Relaxed surfaces of Ni3As2O8 (Cmce)

Miller indices refer to the conventional cell with roughly a = 5.9 Å, b = 11.3 Å, c = 8.2 Å. A slab's termination, or an adsorbate's site, needn't be the most stable one. Unless it was free, the lattice is the bulk crystal's, which may come from another functional.

A (010) slab with H added as an adsorbate (8 As, 1 H, 12 Ni and 32 O atoms, net moment 7 μB), relaxed in r2SCAN with the first 36 atoms held:
53
Lattice="5.9015 0 0 0 8.1565 0 0 0 25.1906" pbc="T T F"
O 0 5.95 5.674
O 2.951 6.285 5.674
As 0 5.015 6.968
As 2.951 7.22 6.968
O 1.568 0.141 7.125
O 4.334 0.141 7.125
O 1.383 3.937 7.125
O 4.518 3.937 7.125
Ni 1.475 2.039 7.327
Ni 4.426 2.039 7.327
Ni 2.951 4.156 8.445
Ni 0 8.079 8.445
O 0 6.06 8.468
O 2.951 6.175 8.468
O 0 2.025 8.646
O 2.951 2.053 8.646
O 1.417 4.088 9.885
O 4.485 4.088 9.885
Ni 1.475 6.117 9.947
Ni 4.426 6.117 9.947
O 1.534 8.147 9.885
O 4.367 8.147 9.885
As 2.951 0.895 10.009
As 0 3.183 10.009
O 2.951 5.972 11.325
O 0 6.263 11.325
O 2.951 1.887 11.37
O 0 2.191 11.37
Ni 1.475 2.039 12.746
Ni 4.426 2.039 12.746
As 2.951 4.978 12.685
As 0 7.257 12.685
O 1.415 0.008 12.805
O 4.487 0.008 12.805
O 1.536 4.07 12.805
O 4.365 4.07 12.805
O 2.938 6.136 14.005
O 0.01 6.17 14.063
Ni 2.936 0.033 14.191
O 2.95 2.081 14.238
Ni 0.024 4.125 14.208
O 5.901 1.999 14.286
O 4.378 4.211 15.535
Ni 1.67 6.108 15.514
Ni 4.261 6.117 15.461
As 5.872 0.847 15.616
O 1.599 4.165 15.604
O 1.404 8.088 15.643
O 4.452 8.05 15.575
As 3.004 3.16 15.679
O 3.197 2.255 17.019
O 5.771 1.724 17.062
H 4.786 1.969 17.175

A (010) slab with H added as an adsorbate (8 As, 1 H, 12 Ni and 32 O atoms, net moment 7 μB), relaxed in r2SCAN with the first 36 atoms held:
53
Lattice="5.9015 0 0 0 8.1565 0 0 0 25.1906" pbc="T T F"
O 0 5.95 5.674
O 2.951 6.285 5.674
As 0 5.015 6.968
As 2.951 7.22 6.968
O 1.568 0.141 7.125
O 4.334 0.141 7.125
O 1.383 3.937 7.125
O 4.518 3.937 7.125
Ni 1.475 2.039 7.327
Ni 4.426 2.039 7.327
Ni 2.951 4.156 8.445
Ni 0 8.079 8.445
O 0 6.06 8.468
O 2.951 6.175 8.468
O 0 2.025 8.646
O 2.951 2.053 8.646
O 1.417 4.088 9.885
O 4.485 4.088 9.885
Ni 1.475 6.117 9.947
Ni 4.426 6.117 9.947
O 1.534 8.147 9.885
O 4.367 8.147 9.885
As 2.951 0.895 10.009
As 0 3.183 10.009
O 2.951 5.972 11.325
O 0 6.263 11.325
O 2.951 1.887 11.37
O 0 2.191 11.37
Ni 1.475 2.039 12.746
Ni 4.426 2.039 12.746
As 2.951 4.978 12.685
As 0 7.257 12.685
O 1.415 0.008 12.805
O 4.487 0.008 12.805
O 1.536 4.07 12.805
O 4.365 4.07 12.805
O 5.887 6.109 14.012
O 2.959 6.072 14.061
O 2.956 2.052 14.23
Ni 5.882 4.042 14.195
Ni 2.97 8.114 14.203
O 0.006 1.972 14.293
Ni 1.323 6.072 15.458
Ni 4.598 6.077 15.507
As 0.047 0.845 15.64
O 4.343 4.119 15.617
O 1.499 4.157 15.551
O 1.429 7.997 15.556
O 4.541 8.046 15.634
As 2.911 3.152 15.657
O 2.731 2.229 16.991
O 0.176 1.71 17.086
H 1.17 1.955 17.175

A (010) slab (8 As, 12 Ni and 32 O atoms, net moment 8 μB), relaxed in r2SCAN with the first 36 atoms held:
52
Lattice="5.9015 0 0 0 8.1565 0 0 0 25.1906" pbc="T T F"
O 0 5.95 5.674
O 2.951 6.285 5.674
As 0 5.015 6.968
As 2.951 7.22 6.968
O 1.568 0.141 7.125
O 4.334 0.141 7.125
O 1.383 3.937 7.125
O 4.518 3.937 7.125
Ni 1.475 2.039 7.327
Ni 4.426 2.039 7.327
Ni 2.951 4.156 8.445
Ni 0 8.079 8.445
O 0 6.06 8.468
O 2.951 6.175 8.468
O 0 2.025 8.646
O 2.951 2.053 8.646
O 1.417 4.088 9.885
O 4.485 4.088 9.885
Ni 1.475 6.117 9.947
Ni 4.426 6.117 9.947
O 1.534 8.147 9.885
O 4.367 8.147 9.885
As 2.951 0.895 10.009
As 0 3.183 10.009
O 2.951 5.972 11.325
O 0 6.263 11.325
O 2.951 1.887 11.37
O 0 2.191 11.37
Ni 1.475 2.039 12.746
Ni 4.426 2.039 12.746
As 2.951 4.978 12.685
As 0 7.257 12.685
O 1.415 0.008 12.805
O 4.487 0.008 12.805
O 1.536 4.07 12.805
O 4.365 4.07 12.805
O 5.894 6.096 14.049
O 2.944 6.137 14.051
Ni 2.95 0.077 14.245
O 0 1.977 14.224
O 2.951 2.1 14.225
Ni 0.001 4 14.245
Ni 1.467 6.114 15.368
Ni 4.42 6.12 15.372
O 1.568 4.217 15.565
O 4.334 4.221 15.565
O 1.379 8.012 15.562
O 4.516 8.018 15.566
As -0.001 0.939 15.724
As 2.953 3.14 15.725
O 0.002 1.875 17.018
O 2.954 2.204 17.019
